Relaxed point defects in La2AgIn8 (P4/mmm)

Each is one defect in a periodic cell, named by the atoms that it adds and removes. Nearby atoms may have rearranged, and its site needn't be the most stable one. Unless it was free, the lattice is the bulk crystal's, which may come from another functional.

One interstitial Cl atom (Ag6ClIn48La12), relaxed in r2SCAN with the lattice free:
67
Lattice="0 14.6121 0 -9.8526 -14.6121 0 -14.7789 -14.6121 12.2073" pbc="T T T"
Ag -5.023 -4.873 0.006
Ag -0.097 9.739 0.005
Ag -5.023 -0.029 0.051
Ag -5.023 4.895 0.051
In -9.949 -12.179 1.432
In -7.496 -9.627 1.531
In -9.949 -7.342 1.546
In -7.483 -4.873 1.521
In -9.949 -2.404 1.546
In -7.496 -0.119 1.531
In -2.55 -0.119 1.531
In -5.023 2.433 1.492
In -2.55 4.985 1.531
In -2.563 9.739 1.521
In -5.023 -2.414 1.586
In -5.023 7.28 1.586
In -12.373 -12.179 3.223
In -7.526 2.433 3.223
In -12.416 -7.3 3.685
In -7.483 -7.3 3.685
La -9.949 -4.873 3.743
In -12.416 -2.446 3.685
In -7.483 -2.446 3.685
La -5.023 -4.873 3.767
La -9.949 -9.819 3.853
La -9.949 0.073 3.853
La -5.023 0.141 3.922
La -5.023 4.725 3.922
In -14.876 -17.105 6.109
Cl -14.876 -12.179 6.109
In -11.436 -12.179 6.109
In -12.381 -9.222 6.109
In -14.876 -7.254 6.109
In -9.949 -7.231 6.109
In -12.395 -4.873 6.109
In -7.504 -4.873 6.109
In -9.949 -2.515 6.109
In -12.381 -0.524 6.109
In -7.517 -0.524 6.109
In -8.463 2.433 6.109
In -7.517 5.39 6.109
La -14.876 -14.471 8.297
La -14.876 -9.888 8.297
La -19.802 -14.539 8.365
La -19.802 -9.819 8.365
La -19.802 -19.485 8.475
In -17.336 -17.058 8.533
In -17.336 -7.3 8.533
In -12.416 -7.3 8.533
La -14.876 -4.873 8.451
In -12.416 -2.446 8.533
In -17.378 -12.179 8.995
In -12.373 -12.179 8.995
In -14.876 -7.332 10.632
In -14.876 -2.414 10.632
In -22.255 -24.239 10.687
In -19.802 -21.955 10.673
In -22.268 -19.485 10.697
In -19.802 -17.016 10.673
In -22.255 -14.731 10.687
In -17.349 -14.731 10.687
In -14.876 -12.179 10.727
In -17.349 -9.627 10.687
In -17.336 -4.873 10.697
In -19.802 -12.179 10.786
Ag -14.876 -14.641 12.167
Ag -14.876 -9.717 12.167
